Relaxed structures from a DFT study of an ordered monolayer of the sulfonic acid C8H18O3S (R-SO3H → RSO3* + H*, R = octyl, H* on a surface anion) on bare anatase TiO2(101)

They can include metastable forms, forms that only their symmetry keeps from distorting, and reference structures, such as a clean host or a free molecule. Many lattices were held, and may come from another functional. Learned potentials proposed many of the starting structures, and made any amorphous part.

A slab (16 C, 36 H, 38 O, 2 S and 16 Ti atoms), relaxed in rev-vdW-DF2 with the first 12 atoms held:
108
Lattice="1.8875 5.1237 0 -7.5501 0 0 0 0 48" pbc="T T F"
O -3.777 1.525 1
O -0.002 1.525 1
O -5.664 3.627 1.66
O -1.889 3.627 1.66
Ti -3.776 3.12 1.879
Ti -0.001 3.12 1.879
Ti -3.777 0.345 2.408
Ti -0.002 0.345 2.408
O -3.777 5.083 2.402
O -0.002 5.083 2.402
O -3.776 2.171 3.378
O -0.001 2.171 3.378
O -5.664 5.035 4.484
O -1.891 5.036 4.49
Ti -3.777 1.643 5.318
Ti -0.005 1.657 5.317
O -5.664 2.071 5.398
O -1.891 2.074 5.396
O -3.778 3.569 5.995
O -0.002 3.565 5.988
Ti -5.663 3.93 6.079
Ti -1.892 3.925 6.106
O -3.769 0.642 6.896
O -0.012 0.642 6.889
O -5.672 3.569 8.05
O -1.885 3.565 8.064
Ti -3.778 0.24 8.811
Ti -0.006 0.267 8.803
O -5.666 0.66 8.921
O -1.893 0.644 8.963
O -3.78 2.123 9.561
O -0.005 2.125 9.567
Ti -5.662 2.5 9.67
Ti -1.898 2.483 9.741
O -5.641 4.348 10.41
O -1.918 4.347 10.434
O -5.663 2.18 11.626
O -1.903 2.182 11.658
Ti -1.89 4.036 12.337
Ti -5.666 4.089 12.31
O -0.013 4.449 12.444
O -3.774 4.44 12.504
O -0.001 0.759 13.105
O -3.788 0.737 13.212
Ti -5.662 1.187 13.256
Ti -1.892 1.108 13.376
O -5.683 3.002 13.927
O -1.872 2.945 13.974
H -5.38 3.321 14.859
H -2.041 3.4 14.887
O -1.809 0.5 15.201
O -5.778 0.815 15.253
O -4.822 3.859 16.127
O -2.378 4.214 16.06
S -3.705 4.81 16.226
S -1.823 1.016 16.674
O -3.091 1.655 16.949
O -0.63 1.813 16.897
H -0.669 4.024 17.35
H 1.101 4.158 17.393
C 0.164 4.663 17.663
C -5.649 0.324 17.891
H -6.601 0.871 17.965
H -4.805 1.027 17.958
H -4.458 3.546 18.646
H -2.71 3.718 18.658
C -3.647 4.265 18.857
C 0.093 5.012 19.151
H -2.725 0.446 19.363
H -0.959 0.556 19.431
H -0.697 3.075 19.709
H 1.061 3.176 19.774
C 0.137 3.74 20.004
C -3.705 4.659 20.334
H -6.521 0.1 20.545
H -4.754 0.215 20.585
H -4.483 2.738 20.938
H -2.723 2.846 20.984
C -3.647 3.409 21.218
C 0.069 4.019 21.506
H -0.852 4.589 21.735
H 0.912 4.676 21.799
H -0.742 2.089 22.054
H -6.529 2.173 22.111
C 0.103 2.743 22.349
C -3.709 3.677 22.721
H -4.627 4.248 22.959
H -2.862 4.326 23.019
H -4.537 1.749 23.246
H -2.773 1.81 23.291
C -3.683 2.388 23.546
C 0.042 2.996 23.856
H -0.871 3.574 24.097
H 0.894 3.639 24.155
H -6.58 1.131 24.423
H -0.792 1.075 24.386
C 0.064 1.71 24.683
C -3.73 2.614 25.058
H -4.633 3.202 25.31
H -2.869 3.239 25.359
H -4.6 0.686 25.598
H -2.822 0.714 25.634
C -3.725 1.308 25.853
C 0.026 1.956 26.19
H -0.882 2.508 26.481
H 0.895 2.551 26.516
H 0.038 1.01 26.756
H -3.75 1.49 26.939

A slab (16 C, 36 H, 38 O, 2 S and 16 Ti atoms), relaxed in rev-vdW-DF2 with the first 12 atoms held:
108
Lattice="1.8875 5.1237 0 -7.5501 0 0 0 0 48" pbc="T T F"
O -3.777 1.525 1
O -0.002 1.525 1
O -5.664 3.627 1.66
O -1.889 3.627 1.66
Ti -3.776 3.12 1.879
Ti -0.001 3.12 1.879
Ti -3.777 0.345 2.408
Ti -0.002 0.345 2.408
O -3.777 5.083 2.402
O -0.002 5.083 2.402
O -3.776 2.171 3.378
O -0.001 2.171 3.378
O -5.666 5.036 4.488
O -1.889 5.036 4.482
Ti -0.002 1.644 5.317
Ti -3.78 1.657 5.317
O -5.666 2.074 5.396
O -1.889 2.071 5.398
O -3.778 3.566 5.985
O -0.003 3.569 5.992
Ti -5.667 3.925 6.101
Ti -1.888 3.93 6.078
O -3.787 0.641 6.887
O 0.006 0.641 6.895
O -1.897 3.567 8.046
O -5.663 3.564 8.061
Ti -0.004 0.237 8.808
Ti -3.782 0.265 8.803
O -1.891 0.656 8.919
O -5.668 0.642 8.959
O -3.78 2.122 9.563
O -0.005 2.121 9.555
Ti -5.674 2.481 9.736
Ti -1.886 2.498 9.665
O -5.691 4.344 10.43
O -1.867 4.345 10.405
O -1.886 2.177 11.619
O -5.679 2.177 11.651
Ti -5.664 4.03 12.332
Ti -1.888 4.085 12.307
O -3.787 4.442 12.441
O 0.003 4.434 12.497
O -3.774 0.755 13.094
O -0.012 0.732 13.207
Ti -1.885 1.183 13.246
Ti -5.666 1.102 13.368
O -1.904 2.997 13.921
O -5.646 2.939 13.968
H -1.602 3.315 14.854
H -5.812 3.395 14.882
O -5.577 0.494 15.192
O -2.005 0.809 15.242
O -1.04 3.853 16.121
O 1.402 4.216 16.053
S 0.073 4.808 16.217
S -5.591 1.02 16.662
O -6.86 1.66 16.932
O -4.399 1.821 16.879
H -4.435 4.031 17.348
H -2.665 4.167 17.393
C -3.603 4.673 17.659
C -1.871 0.33 17.878
H -2.824 0.877 17.949
H -1.028 1.034 17.939
H -0.677 3.556 18.648
H 1.07 3.732 18.66
C 0.132 4.279 18.853
C -3.677 5.031 19.144
H -6.495 0.466 19.351
H -4.73 0.577 19.422
H -4.467 3.098 19.716
H -2.708 3.2 19.783
C -3.633 3.766 20.007
C 0.071 4.689 20.325
H -2.748 0.128 20.528
H -0.982 0.251 20.568
H -0.7 2.772 20.952
H 1.06 2.888 21.001
C 0.133 3.451 21.226
C -3.703 4.057 21.506
H -4.625 4.628 21.73
H -2.862 4.719 21.793
H -4.511 2.132 22.073
H -2.748 2.219 22.126
C -3.667 2.79 22.361
C 0.067 3.737 22.725
H -0.855 4.306 22.954
H 0.91 4.394 23.017
H -0.756 1.815 23.275
H -6.542 1.879 23.318
C 0.097 2.459 23.566
C -3.725 3.056 23.866
H -4.639 3.633 24.104
H -2.875 3.704 24.157
H -4.551 1.135 24.412
H -2.789 1.199 24.45
C -3.697 1.777 24.704
C 0.051 2.702 25.075
H -0.851 3.294 25.321
H 0.912 3.329 25.369
H -0.819 0.779 25.635
H -6.592 0.809 25.674
C 0.054 1.405 25.885
C -3.737 2.036 26.209
H -4.646 2.59 26.493
H -2.87 2.636 26.531
H -3.725 1.097 26.784
H 0.027 1.598 26.969

A slab (16 C, 36 H, 54 O, 2 S and 24 Ti atoms), relaxed in rev-vdW-DF2 with the first 18 atoms held:
132
Lattice="-9.4376 5.1237 0 -1.8875 -5.1237 0 0 0 48" pbc="T T F"
O -1.889 -3.598 1
O -7.552 1.525 1
O -3.777 1.525 1
O -7.552 -1.496 1.66
O -3.777 -1.496 1.66
O -9.44 3.627 1.66
Ti -5.664 -2.004 1.878
Ti -1.889 -2.004 1.878
Ti -7.551 3.12 1.878
Ti -1.89 -4.779 2.408
O -9.439 -0.04 2.402
O -5.664 -0.04 2.402
O -1.889 -0.04 2.402
Ti -7.552 0.345 2.408
Ti -3.777 0.345 2.408
O -5.664 -2.953 3.378
O -1.889 -2.953 3.378
O -7.552 2.171 3.378
O -7.549 -0.092 4.482
O -3.778 -0.092 4.486
O -9.438 5.035 4.475
Ti -1.889 -3.476 5.322
Ti -3.774 1.649 5.324
Ti -7.55 1.655 5.322
O -3.778 -3.055 5.398
O -9.437 2.066 5.394
O -5.662 2.07 5.393
O -5.662 -1.562 5.994
O -1.892 -1.559 5.98
O -7.548 3.564 5.983
Ti -7.55 -1.191 6.07
Ti -3.777 -1.191 6.08
Ti -9.442 3.931 6.07
O -1.896 -4.492 6.884
O -7.541 0.629 6.889
O -3.781 0.631 6.893
O -9.441 3.546 8.015
O -7.543 -1.575 8.052
O -3.771 -1.566 8.063
Ti -1.891 -4.899 8.822
Ti -7.548 0.24 8.814
Ti -3.773 0.237 8.823
O -9.438 0.616 8.919
O -5.657 0.63 8.945
O -1.894 0.646 8.931
O -7.541 2.109 9.519
O -5.665 -3.009 9.556
O -1.893 -3.026 9.561
Ti -9.441 2.482 9.636
Ti -3.773 -2.636 9.681
Ti -5.659 2.491 9.663
O -7.536 -0.804 10.426
O -3.772 -0.786 10.442
O -9.476 4.296 10.378
O -9.366 2.116 11.547
O -3.829 -2.957 11.633
O -5.667 2.133 11.653
Ti -7.611 -1.076 12.344
Ti -9.418 3.941 12.348
Ti -3.793 -1.093 12.356
O -9.441 -0.787 12.42
O -1.9 -0.761 12.488
O -5.671 -0.687 12.471
O -1.888 -4.339 12.795
Ti -3.696 -4.042 13.203
O -7.59 0.686 13.233
O -3.753 0.683 13.244
Ti -5.654 1.118 13.241
Ti -9.469 1.206 13.232
O -9.466 2.894 13.894
O -3.836 -2.236 13.983
O -5.667 2.936 13.975
H -4.185 -1.94 14.882
H -7.54 -1.799 14.905
O -10.064 0.412 15.033
O -1.23 0.495 15.11
O -5.665 0.599 15.21
S -1.837 -4.678 15.923
H -1.907 -2.337 16.029
O -4.839 -1.429 16.296
O -7.254 -0.936 16.286
S -5.889 -0.4 16.303
C -1.726 -3.123 16.78
O -9.393 4.487 16.87
H -10.105 2.077 17.079
H -6.77 2.289 17.055
H -3.712 -3.163 17.646
H -4.663 0.971 17.705
C -5.685 0.561 17.787
H -2.714 -0.879 17.934
C -2.668 -3.036 17.978
C -6.719 1.669 17.964
H -7.718 1.224 18.117
H -9.112 -0.756 18.426
H -5.705 -0.167 18.614
H -2.44 -3.854 18.684
C -2.511 -1.679 18.669
H -7.174 -2.231 19.014
H -1.457 -1.541 18.974
C -6.33 2.546 19.158
C -7.232 3.763 19.351
H -8.281 3.435 19.483
H -4.476 -1.662 19.579
H -3.417 0.657 19.743
H -9.52 1.369 19.85
C -3.422 -1.502 19.882
H -6.323 1.934 20.081
H -7.633 -0.203 20.413
C -8.691 -0.509 20.545
C -3.267 -0.12 20.518
H -3.207 -2.286 20.633
C -9.545 0.741 20.762
H -2.222 0.006 20.861
H -10.604 0.446 20.899
H -9.933 3.472 21.319
H -5.263 0.009 21.355
H -6.103 -2.822 21.453
H -8.71 -1.124 21.467
C -4.215 0.153 21.686
H -8.031 1.864 21.811
C -9.086 1.569 21.963
C -9.934 2.816 22.205
C -4.056 1.563 22.261
H -1.545 -2.575 22.418
H -4.047 -0.595 22.486
H -4.897 -3.422 22.593
H -9.096 0.93 22.866
H -6.059 1.739 23.106
H -9.557 3.405 23.057
C -5.008 1.855 23.419
H -6.77 -2.242 23.798
H -4.836 1.162 24.259

A slab (16 C, 36 H, 54 O, 2 S and 24 Ti atoms), relaxed in rev-vdW-DF2 with the first 18 atoms held:
132
Lattice="-5.6626 -5.1237 0 5.6626 -5.1237 0 0 0 48" pbc="T T F"
O -0.002 -8.722 1
O -1.889 -3.598 1
O 1.886 -3.598 1
O -1.889 -6.62 1.66
O 1.886 -6.62 1.66
O -0.002 -1.496 1.66
Ti -0.001 -7.128 1.878
Ti -1.889 -2.004 1.878
Ti 1.886 -2.004 1.878
Ti -0.002 -9.903 2.408
O -3.777 -5.164 2.402
O -0.002 -5.164 2.402
O 3.773 -5.164 2.402
Ti -1.89 -4.779 2.408
Ti 1.885 -4.779 2.408
O -0.001 -8.077 3.378
O -1.889 -2.953 3.378
O 1.886 -2.953 3.378
O -1.891 -5.21 4.483
O 1.886 -5.21 4.483
O -0.002 -0.087 4.483
Ti -0.005 -8.585 5.322
Ti -1.887 -3.469 5.33
Ti 1.888 -3.465 5.321
O -1.889 -8.17 5.395
O 1.885 -8.17 5.395
O 0 -3.045 5.391
O -3.777 -6.677 5.99
O -0.003 -6.678 5.989
O 3.775 -6.677 5.992
Ti -1.89 -6.3 6.078
Ti 1.886 -6.312 6.074
Ti -0.001 -1.184 6.068
O 0 -9.612 6.887
O -1.88 -4.482 6.89
O 1.885 -4.481 6.891
O -1.899 -6.682 8.044
O 1.884 -6.684 8.04
O -0.002 -1.564 8.058
Ti -0.007 -9.993 8.815
Ti 1.894 -4.876 8.81
Ti -1.886 -4.891 8.85
O -3.777 -4.492 8.929
O 0.008 -4.474 8.944
O 3.771 -4.476 8.925
O 0.001 -8.122 9.51
O -1.892 -3.006 9.545
O 1.885 -3.009 9.592
Ti 1.884 -7.767 9.654
Ti -1.89 -7.729 9.667
Ti -0.003 -2.623 9.66
O -1.878 -5.911 10.426
O 1.919 -5.94 10.399
O 0.007 -0.776 10.435
O -1.802 -8.1 11.582
O 1.844 -8.116 11.62
O -0.094 -2.949 11.634
Ti 1.95 -6.23 12.302
Ti -0.006 -1.094 12.341
Ti -1.859 -6.281 12.442
O -3.769 -5.834 12.449
O 0.025 -5.887 12.497
O 3.796 -5.906 12.496
O 1.901 -4.327 12.781
O -0.028 -9.545 13.214
O -1.848 -4.416 13.229
Ti -3.788 -4.034 13.239
Ti 0.027 -4.04 13.179
Ti 3.754 -3.909 13.226
O -1.9 -7.345 13.936
O 1.99 -7.312 13.957
O 0.104 -2.229 13.992
H 2.559 -7.264 14.784
H 0.572 -2.041 14.842
O 0.612 -4.699 15.101
O -3.829 -4.597 15.149
O 3.085 -4.585 15.081
S 1.843 -4.252 15.857
O -2.407 -2.879 16.169
O 1.735 -2.852 16.234
H -1.478 -5.535 16.275
S -3.267 -4.041 16.464
H -2.926 -6.255 17.027
H 1.658 -6.282 17.029
H 4.077 -5.688 17.014
C -2.255 -5.383 17.043
C 1.991 -5.271 17.312
O 1.325 -8.921 17.41
C 3.438 -5.28 17.812
H 1.281 -4.838 18.035
H 3.788 -4.251 18.008
H -0.396 -6.895 18.161
C -1.668 -5.156 18.433
H -0.908 -4.353 18.399
H -0.166 -1.885 18.501
H 3.065 -7.1 18.927
C -1.057 -6.468 18.938
H -1.874 -7.205 19.07
C 3.603 -6.144 19.064
H -2.46 -4.816 19.124
C -0.583 -1.307 19.35
H -0.016 -0.357 19.371
H 0.999 -8.027 19.783
H 3.138 -5.644 19.935
H 0.51 -5.575 20.145
H 1.443 -3.116 20.07
C -0.274 -6.352 20.246
C 0.376 -7.682 20.629
H -0.414 -8.448 20.749
H -0.987 -2.982 20.665
C -0.36 -2.069 20.655
H -3.929 -6.674 20.839
C 1.099 -2.456 20.893
H -0.943 -6.002 21.058
H -3.193 -4.176 21.316
H -0.715 -1.45 21.504
H 3.174 -4.183 21.69
H 2.012 -6.861 21.787
C 1.227 -7.635 21.897
C -3.774 -3.857 22.203
C 1.327 -3.156 22.234
H -4.561 -4.623 22.342
H 0.703 -4.068 22.279
H -2.237 -7.741 22.494
C 2.79 -3.519 22.483
H 0.606 -7.323 22.76
H 0.965 -2.499 23.047
H -2.047 -3.094 23.293
H 2.925 -4.038 23.445
C -2.86 -3.825 23.427
H -2.399 -4.808 23.614
H -3.42 -3.54 24.333

A slab (16 C, 36 H, 54 O, 2 S and 24 Ti atoms), relaxed in rev-vdW-DF2 with the first 18 atoms held:
132
Lattice="-9.4376 5.1237 0 -1.8875 -5.1237 0 0 0 48" pbc="T T F"
O -1.889 -3.598 1
O -7.552 1.525 1
O -3.777 1.525 1
O -7.552 -1.496 1.66
O -3.777 -1.496 1.66
O -9.44 3.627 1.66
Ti -5.664 -2.004 1.878
Ti -1.889 -2.004 1.878
Ti -7.551 3.12 1.878
Ti -1.89 -4.779 2.408
O -9.439 -0.04 2.402
O -5.664 -0.04 2.402
O -1.889 -0.04 2.402
Ti -7.552 0.345 2.408
Ti -3.777 0.345 2.408
O -5.664 -2.953 3.378
O -1.889 -2.953 3.378
O -7.552 2.171 3.378
O -7.549 -0.092 4.482
O -3.779 -0.092 4.488
O -9.437 5.034 4.476
Ti -1.89 -3.477 5.322
Ti -3.774 1.648 5.326
Ti -7.55 1.656 5.321
O -3.778 -3.055 5.398
O -9.437 2.066 5.395
O -5.661 2.07 5.393
O -5.662 -1.561 5.994
O -1.892 -1.559 5.982
O -7.548 3.564 5.986
Ti -7.55 -1.191 6.07
Ti -3.776 -1.191 6.082
Ti -9.443 3.929 6.072
O -1.897 -4.492 6.886
O -7.54 0.63 6.887
O -3.777 0.631 6.897
O -9.446 3.545 8.017
O -7.542 -1.572 8.054
O -3.773 -1.57 8.066
Ti -1.888 -4.902 8.823
Ti -7.548 0.242 8.812
Ti -3.774 0.231 8.829
O -9.437 0.612 8.917
O -5.656 0.633 8.944
O -1.894 0.636 8.943
O -7.542 2.113 9.51
O -5.665 -3.015 9.57
O -1.892 -3.028 9.555
Ti -9.441 2.481 9.642
Ti -3.773 -2.643 9.683
Ti -5.66 2.492 9.663
O -7.527 -0.794 10.428
O -3.777 -0.796 10.448
O -9.457 4.289 10.384
O -3.809 -2.972 11.636
O -9.377 2.1 11.55
O -5.695 2.144 11.644
Ti -7.593 -1.067 12.342
Ti -3.793 -1.123 12.36
Ti -9.407 3.915 12.351
O -9.431 -0.825 12.465
O -1.902 -0.787 12.483
O -5.655 -0.688 12.468
O -1.88 -4.363 12.8
Ti -3.694 -4.081 13.203
O -7.587 0.708 13.194
O -3.751 0.671 13.248
Ti -5.641 1.126 13.229
Ti -9.473 1.189 13.246
O -9.469 2.876 13.898
O -3.862 -2.271 14.006
O -5.532 2.958 13.975
H -4.419 -2.067 14.813
H -6.887 -1.948 14.795
O -10.068 0.43 15.085
O -1.238 0.399 15.07
O -5.767 0.669 15.171
S -1.878 -4.795 15.926
O -5.664 -1.624 15.98
H -1.958 -2.471 16.221
S -5.424 -0.2 16.35
O -9.41 4.291 16.778
C -1.914 -3.324 16.918
O -4.108 0.067 16.876
H -7.64 0.083 17.043
H -6.585 2.385 17.072
H -4.026 -3.286 17.386
H -10.365 1.828 17.409
C -6.671 0.274 17.536
C -3.064 -3.332 17.924
C -6.518 1.734 17.962
H -2.75 -1.227 18.265
H -6.558 -0.422 18.384
H -5.513 1.88 18.398
H -3.059 -4.278 18.493
H -8.59 2.032 18.49
H -9.297 -0.867 18.637
C -2.929 -2.134 18.867
C -7.599 2.131 18.97
H -5.068 -1.96 19.113
H -2.037 -2.269 19.507
C -7.449 3.559 19.494
C -4.159 -1.9 19.744
H -4.025 0.245 19.656
H -7.593 1.424 19.821
H -9.541 3.934 19.832
H -8.374 -1.469 20.035
H -10.21 0.98 20.25
C -4.105 -0.538 20.436
C -8.601 3.961 20.414
H -4.26 -2.708 20.495
H -6.241 -0.372 20.783
H -3.174 -0.468 21.03
C -10.329 0.219 21.046
H -5.218 1.908 21.056
H -8.71 3.208 21.217
C -5.295 -0.23 21.344
H -1.11 0.586 21.339
H -9.394 0.247 21.639
H -1.808 -2.356 21.844
C -2.07 -4.521 21.942
C -5.252 1.195 21.901
H -5.329 -0.957 22.179
H -7.391 1.395 22.282
H -4.304 1.339 22.452
C -1.911 -3.15 22.6
H -0.312 -0.172 22.721
C -6.433 1.53 22.811
H -2.777 -2.9 23.233
H -10.448 2.005 23.236
H -6.391 2.573 23.163
H -6.45 0.876 23.697

A slab (8 C, 18 H, 35 O, 1 S and 16 Ti atoms), relaxed in rev-vdW-DF2 with the first 12 atoms held:
78
Lattice="1.8875 5.1237 0 -7.5501 0 0 0 0 48" pbc="T T F"
O -3.777 1.525 1
O -0.002 1.525 1
O -5.664 3.627 1.66
O -1.889 3.627 1.66
Ti -3.776 3.12 1.878
Ti -0.001 3.12 1.878
Ti -3.777 0.345 2.408
Ti -0.002 0.345 2.408
O -3.777 5.083 2.402
O -0.002 5.083 2.402
O -3.776 2.171 3.378
O -0.001 2.171 3.378
O -5.665 5.035 4.486
O -1.889 5.038 4.479
Ti -3.781 1.666 5.315
Ti 0.003 1.653 5.335
O -5.664 2.074 5.397
O -1.89 2.079 5.388
O -3.779 3.571 5.979
O -0.001 3.568 5.996
Ti -1.889 3.934 6.06
Ti -5.666 3.95 6.079
O -3.767 0.64 6.884
O -0.006 0.635 6.893
O -1.91 3.554 8.031
O -5.649 3.559 8.056
Ti -3.788 0.26 8.792
Ti 0.012 0.216 8.862
O -5.659 0.64 8.931
O -1.888 0.627 8.935
O 0.002 2.122 9.511
O -3.776 2.101 9.582
Ti -1.877 2.478 9.623
Ti -5.666 2.512 9.686
O -5.64 4.321 10.447
O -1.886 4.314 10.388
O -5.764 2.114 11.611
O -1.812 2.154 11.602
Ti -1.899 4.064 12.266
Ti -5.644 3.925 12.484
O -3.766 4.293 12.508
O 0.021 4.414 12.465
O -3.777 0.808 12.805
Ti -1.905 1.105 13.156
O 0.01 0.655 13.341
Ti -5.683 1.16 13.252
O -5.701 2.847 13.979
O -1.751 2.933 13.954
H -1.201 3.212 14.713
O -4.993 0.429 15.078
O -2.504 0.528 15.075
H -3.816 2.937 15.593
S -3.759 0.633 15.918
C -3.83 2.311 16.5
H -5.234 4.65 16.745
H -5.974 2.277 16.802
O -1.823 4.816 17.01
H -2.89 2.472 17.052
C -5.068 2.586 17.353
C -5.158 4.078 17.69
H -0.873 1.334 17.903
H 0.268 4.063 18.115
H -4.219 4.406 18.173
H -5.027 1.982 18.276
C 1.202 4.416 18.587
C -0.796 0.791 18.867
H -2.083 3.234 19.103
H -2.919 0.833 19.281
H 0.143 1.148 19.336
H 1.294 3.87 19.545
C -1.98 1.17 19.76
C -2.057 2.67 20.054
H -4.208 2.766 20.418
H -1.127 2.989 20.56
H -1.91 0.614 20.715
C -3.264 3.055 20.91
H -3.302 4.141 21.092
H -3.235 2.55 21.889

A slab (8 C, 18 H, 35 O, 1 S and 16 Ti atoms), relaxed in rev-vdW-DF2 with the first 12 atoms held:
78
Lattice="1.8875 5.1237 0 -7.5501 0 0 0 0 48" pbc="T T F"
O -3.777 1.525 1
O -0.002 1.525 1
O -5.664 3.627 1.66
O -1.889 3.627 1.66
Ti -3.776 3.12 1.878
Ti -0.001 3.12 1.878
Ti -3.777 0.345 2.408
Ti -0.002 0.345 2.408
O -3.777 5.083 2.402
O -0.002 5.083 2.402
O -3.776 2.171 3.378
O -0.001 2.171 3.378
O -5.666 5.032 4.482
O -1.888 5.035 4.478
Ti 0.001 1.648 5.334
Ti -3.782 1.662 5.317
O -5.665 2.068 5.398
O -1.89 2.074 5.389
O -3.779 3.568 5.975
O -0.001 3.564 5.996
Ti -5.667 3.945 6.077
Ti -1.889 3.931 6.058
O -3.772 0.635 6.885
O -0.007 0.628 6.891
O -1.914 3.548 8.03
O -5.644 3.551 8.054
Ti -3.792 0.254 8.798
Ti 0.008 0.213 8.861
O -5.662 0.635 8.931
O -1.892 0.622 8.93
O 0 2.12 9.5
O -3.779 2.093 9.592
Ti -1.878 2.476 9.616
Ti -5.668 2.512 9.679
O -5.653 4.315 10.444
O -1.893 4.303 10.388
O -5.78 2.109 11.612
O -1.791 2.139 11.599
Ti -1.918 4.064 12.276
Ti -5.665 3.937 12.492
O -3.783 4.316 12.484
O 0.01 4.415 12.468
O -3.788 0.788 12.836
Ti -1.902 1.125 13.15
Ti -5.687 1.174 13.237
O 0.002 0.654 13.356
O -1.8 2.926 13.923
O -5.686 2.848 13.976
H -1.759 3.169 14.886
O -5.005 0.428 15.145
O -2.523 0.699 15.138
S -3.734 0.284 15.913
H -4.245 3.206 16.142
O -1.69 4.047 16.431
H -5.688 2.426 16.8
C -4.639 2.683 17.028
H -6.993 0.304 17.226
C -3.843 1.409 17.299
H -2.796 1.629 17.559
H 1.084 4.593 17.98
H -4.294 0.813 18.11
C -5.405 4.868 18.133
C -4.563 3.596 18.254
H -0.241 2.471 18.398
H -3.505 3.866 18.427
H -4.886 3.034 19.152
H -1.521 1.633 19.285
C -0.45 1.909 19.329
C -7.156 0.636 19.37
H -6.092 0.915 19.502
H -0.854 4.654 19.549
H -7.423 0.053 20.273
C -0.228 2.82 20.538
H -2.139 3.877 20.502
C -1.059 4.101 20.481
H 0.845 3.077 20.604
H -0.839 4.771 21.327
H -0.464 2.262 21.463

A slab (8 C, 18 H, 35 O, 1 S and 16 Ti atoms), relaxed in rev-vdW-DF2 with the first 12 atoms held:
78
Lattice="1.8875 5.1237 0 -7.5501 0 0 0 0 48" pbc="T T F"
O -3.777 1.525 1
O -0.002 1.525 1
O -5.664 3.627 1.66
O -1.889 3.627 1.66
Ti -3.776 3.12 1.878
Ti -0.001 3.12 1.878
Ti -3.777 0.345 2.408
Ti -0.002 0.345 2.408
O -3.777 5.083 2.402
O -0.002 5.083 2.402
O -3.776 2.171 3.378
O -0.001 2.171 3.378
O -5.66 5.036 4.479
O -1.895 5.034 4.483
Ti -3.778 1.659 5.325
Ti -0.003 1.655 5.326
O -5.664 2.073 5.395
O -1.892 2.073 5.394
O -3.776 3.565 6.001
O -0.005 3.57 5.972
Ti -5.667 3.94 6.07
Ti -1.888 3.94 6.069
O -3.771 0.629 6.889
O -0.01 0.639 6.89
O -5.696 3.551 8.024
O -1.861 3.557 8.063
Ti -3.775 0.245 8.824
Ti -0.006 0.229 8.835
O -5.667 0.622 8.918
O -1.889 0.642 8.951
O -3.773 2.129 9.476
O -0.008 2.095 9.608
Ti -5.667 2.489 9.633
Ti -1.894 2.502 9.666
O -5.666 4.292 10.39
O -1.883 4.341 10.45
O -5.529 2.106 11.56
O -2.033 2.16 11.644
Ti -5.612 3.963 12.363
Ti -1.91 4.02 12.374
O -3.755 4.352 12.504
O -0.005 4.371 12.451
O 0.014 0.794 12.806
Ti -1.853 1.058 13.164
Ti -5.68 1.214 13.214
O -3.774 0.652 13.336
O -5.687 2.91 13.888
O -1.798 2.863 14.012
H -1.304 3.029 14.85
O -1.289 0.376 15.062
O -6.355 0.584 15.153
S -0.094 0.805 15.877
H -5.153 3.038 16.126
O -0.268 2.171 16.361
H -3.786 3.862 16.9
C -4.837 3.557 17.045
H -4.31 0.832 17.219
C -5.705 4.794 17.261
H 0.791 4.526 17.436
H -7.234 0.282 18.106
H -3.015 1.688 18.065
C -4.075 1.38 18.153
C -4.961 2.623 18.251
H -6.018 2.318 18.354
H -1.614 3.787 18.388
H -4.709 3.175 19.178
C -1.468 4.339 19.337
H -0.408 4.653 19.35
H -5.308 0.136 19.423
C -4.248 0.455 19.359
H -0.98 1.601 19.538
H -4.054 1.025 20.289
C -0.836 2.15 20.483
H -2.782 3.098 20.52
C -1.718 3.397 20.517
H 0.232 2.415 20.553
H -1.067 1.462 21.312
H -1.555 3.946 21.463
